Relaxed structures: P3121 Se(10-10) on R-3m Ba3P2O8(0001)

4 cells of Se(10-10) on 3 of Ba3P2O8(0001), with [2-42-3] along [10-10]; the film is strained by −3.0% and −4.0% in the plane and +4.8% along its normal. The learned potential PET-MAD placed the film on the substrate, for up to three pairs of terminations. DFT then relaxed up to 6 Å on each side of the interface, with the rest of the substrate held and the rest of the film rigid, and the same atoms of each slab alone.

The interface (Ba27O72P18Se72), relaxed in r2SCAN+rVV10:
189
Lattice="0 9.6562 0 -8.3626 -4.8281 0 0 0 57.6" pbc="T T F"
Ba -5.574 -0.001 7.234
Ba -8.362 4.827 7.234
Ba -2.787 4.827 7.234
O -6.828 -2.487 7.668
O -2.795 0.162 7.661
O -7.106 2.331 7.669
O -4.04 2.342 7.668
O -1.531 2.331 7.669
O -5.583 4.99 7.661
O -0.008 4.99 7.661
O -4.319 7.159 7.669
O -1.253 7.17 7.668
P -5.577 -3.219 8.204
P -2.789 1.609 8.204
P -0.002 6.437 8.204
Ba -2.787 -1.606 9.705
O -2.79 1.602 9.747
Ba -5.574 3.222 9.705
Ba 0.001 3.222 9.705
O -5.578 6.43 9.747
O -0.003 6.43 9.747
O -5.574 -0.002 9.759
O -2.787 4.827 9.759
O 0.001 9.655 9.759
P -5.575 0 11.299
P 0 0 11.299
P -2.787 4.828 11.299
O -6.835 -0.727 11.821
O -4.315 -0.727 11.821
O -1.26 -0.727 11.821
O -5.575 1.455 11.821
O 0 1.455 11.821
O -7.103 4.101 11.821
O -4.047 4.101 11.821
O -1.528 4.101 11.821
O -2.788 6.283 11.821
Ba -5.575 -3.219 12.361
Ba -2.788 1.609 12.361
Ba 0 6.438 12.361
Ba -2.788 -1.609 14.087
Ba -5.575 3.219 14.087
Ba 0 3.219 14.087
O -7.103 -4.101 14.627
O -5.575 -1.455 14.627
O -6.835 0.727 14.627
O -4.315 0.727 14.627
O -1.26 0.727 14.627
O -2.788 3.373 14.627
O -4.047 5.556 14.627
O -1.528 5.556 14.627
O 0 8.201 14.627
P -5.575 0 15.157
P 0 0 15.157
P -2.788 4.828 15.157
Ba -5.575 -3.219 16.707
O -2.788 -1.609 16.724
O -5.575 0 16.691
O 0 0 16.691
Ba -2.788 1.609 16.707
O -5.575 3.219 16.724
O 0 3.219 16.724
O -2.788 4.828 16.691
Ba 0 6.438 16.707
P -2.788 -1.609 18.258
P -5.575 3.219 18.258
P 0 3.219 18.258
O -7.103 -2.337 18.788
O -4.047 -2.337 18.788
O -2.788 -0.155 18.788
O -6.835 2.491 18.788
O -4.315 2.491 18.788
O -1.26 2.491 18.788
O -5.575 4.673 18.788
O 0 4.673 18.788
O -1.528 7.319 18.788
Ba -5.575 0 19.328
Ba 0 0 19.328
Ba -2.788 4.828 19.328
Ba -5.575 -3.219 21.054
Ba -2.788 1.609 21.054
Ba 0 6.438 21.054
O -8.36 -3.066 21.593
O -7.098 -0.878 21.593
O -4.044 -0.881 21.6
O -5.573 1.762 21.602
O -4.311 3.949 21.6
O -1.262 3.949 21.587
O -6.836 3.95 21.599
O -2.784 6.589 21.606
O -1.519 8.777 21.613
P -5.574 3.22 22.12
P 0 3.222 22.11
P -2.783 8.047 22.129
Ba -8.347 -4.807 23.719
O -5.595 -3.197 23.698
O -2.793 -1.61 23.671
Ba -5.556 -0.013 23.712
O -2.772 1.609 23.693
O -5.574 3.224 23.661
O -0.006 3.224 23.651
Ba -2.784 4.825 23.712
O -0.019 6.442 23.68
P -5.567 -3.214 25.24
P -8.355 1.606 25.216
P -2.786 1.606 25.234
O -7.103 0.872 25.746
O -6.821 -3.923 25.797
O -5.542 -1.759 25.783
O -4.032 0.868 25.767
O -1.52 0.892 25.777
O -8.331 3.057 25.765
O -2.795 3.056 25.777
O -4.305 5.715 25.754
O -1.249 5.726 25.781
Ba -5.573 3.206 26.199
Ba -0.023 3.239 26.187
Ba -2.775 8.028 26.224
Se -8.309 2.184 28.649
Se -6.003 -1.628 28.701
Se -1.934 0.955 28.793
Se -3.844 4.433 28.913
Se -5.418 0.526 29.5
Se -7.47 4.212 29.524
Se -1.079 2.958 29.731
Se -3.25 6.576 29.735
Se -3.315 0.15 30.544
Se -5.362 3.673 30.541
Se -7.269 -2.382 30.573
Se -1.061 6.175 30.573
Se -6.909 0.358 32.779
Se -2.751 2.782 32.764
Se -4.813 6.371 32.783
Se -0.662 8.835 32.76
Se -8.334 -3.57 33.676
Se -4.147 -1.185 33.684
Se -6.246 2.447 33.694
Se -2.055 4.868 33.671
Se -8.26 -0.44 34.551
Se -4.078 1.974 34.551
Se -6.169 5.595 34.551
Se -1.988 8.009 34.551
Se -5.833 -1.458 36.695
Se -1.652 0.956 36.695
Se -7.924 2.163 36.695
Se -3.743 4.577 36.695
Se -5.169 0.648 37.575
Se -0.987 3.062 37.575
Se -7.259 4.269 37.575
Se -3.078 6.684 37.575
Se -7.214 -2.251 38.464
Se -3.033 0.163 38.464
Se -5.124 3.784 38.464
Se -0.942 6.199 38.464
Se -6.878 0.353 40.608
Se -2.697 2.767 40.608
Se -4.788 6.388 40.608
Se -0.607 8.802 40.608
Se -8.305 -3.576 41.489
Se -4.123 -1.162 41.489
Se -6.214 2.459 41.489
Se -2.033 4.873 41.489
Se -8.26 -0.44 42.377
Se -4.078 1.974 42.377
Se -6.169 5.595 42.377
Se -1.988 8.009 42.377
Se -5.833 -1.458 44.522
Se -1.652 0.956 44.522
Se -7.924 2.163 44.522
Se -3.743 4.577 44.522
Se -5.169 0.648 45.402
Se -0.987 3.062 45.402
Se -7.259 4.269 45.402
Se -3.078 6.684 45.402
Se -7.207 -2.215 46.291
Se -3.026 0.199 46.291
Se -5.116 3.82 46.291
Se -0.935 6.234 46.291
Se -6.71 0.498 48.563
Se -2.529 2.912 48.563
Se -4.62 6.533 48.563
Se -0.438 8.947 48.563
Se -8.135 -3.467 49.501
Se -3.954 -1.053 49.501
Se -6.045 2.569 49.501
Se -1.863 4.982 49.501
Se -8.075 -0.283 50.327
Se -3.894 2.131 50.327
Se -5.985 5.753 50.327
Se -1.803 8.167 50.327

The strained slab of P3121 Se(10-10) alone (Se72), relaxed in r2SCAN+rVV10:
72
Lattice="0 9.6562 0 -8.3626 -4.8281 0 0 0 35.84" pbc="T T F"
Se -6.056 -1.495 7.136
Se -1.875 0.92 7.136
Se -8.146 2.126 7.137
Se -3.965 4.538 7.138
Se -5.356 0.587 8.001
Se -1.174 3.001 8.003
Se -7.446 4.209 8.002
Se -3.265 6.622 8.002
Se -7.387 -2.28 8.911
Se -3.206 0.135 8.911
Se -5.298 3.756 8.912
Se -1.115 6.171 8.911
Se -6.909 0.402 11.152
Se -2.728 2.815 11.152
Se -4.818 6.436 11.152
Se -0.637 8.851 11.152
Se -8.318 -3.541 12.053
Se -4.137 -1.128 12.053
Se -6.228 2.494 12.054
Se -2.046 4.908 12.053
Se -8.247 -0.395 12.935
Se -4.065 2.019 12.935
Se -6.156 5.641 12.935
Se -1.975 8.055 12.935
Se -5.82 -1.413 15.079
Se -1.639 1.002 15.079
Se -7.911 2.208 15.079
Se -3.729 4.623 15.079
Se -5.155 0.694 15.96
Se -0.974 3.108 15.96
Se -7.246 4.315 15.96
Se -3.065 6.729 15.96
Se -7.201 -2.205 16.848
Se -3.02 0.209 16.848
Se -5.111 3.83 16.848
Se -0.929 6.244 16.848
Se -6.865 0.398 18.993
Se -2.684 2.812 18.993
Se -4.775 6.433 18.993
Se -0.594 8.847 18.993
Se -8.291 -3.531 19.873
Se -4.11 -1.117 19.873
Se -6.201 2.504 19.873
Se -2.019 4.919 19.873
Se -8.247 -0.395 20.762
Se -4.065 2.019 20.762
Se -6.156 5.641 20.762
Se -1.975 8.055 20.762
Se -5.82 -1.413 22.906
Se -1.639 1.002 22.906
Se -7.911 2.208 22.906
Se -3.729 4.623 22.906
Se -5.155 0.694 23.786
Se -0.974 3.108 23.786
Se -7.246 4.315 23.786
Se -3.065 6.729 23.786
Se -7.194 -2.17 24.675
Se -3.013 0.245 24.675
Se -5.103 3.866 24.675
Se -0.922 6.28 24.675
Se -6.697 0.543 26.947
Se -2.516 2.957 26.947
Se -4.606 6.578 26.947
Se -0.425 8.992 26.947
Se -8.122 -3.421 27.885
Se -3.941 -1.007 27.885
Se -6.031 2.614 27.885
Se -1.85 5.028 27.885
Se -8.062 -0.237 28.711
Se -3.881 2.177 28.711
Se -5.972 5.798 28.711
Se -1.79 8.212 28.711
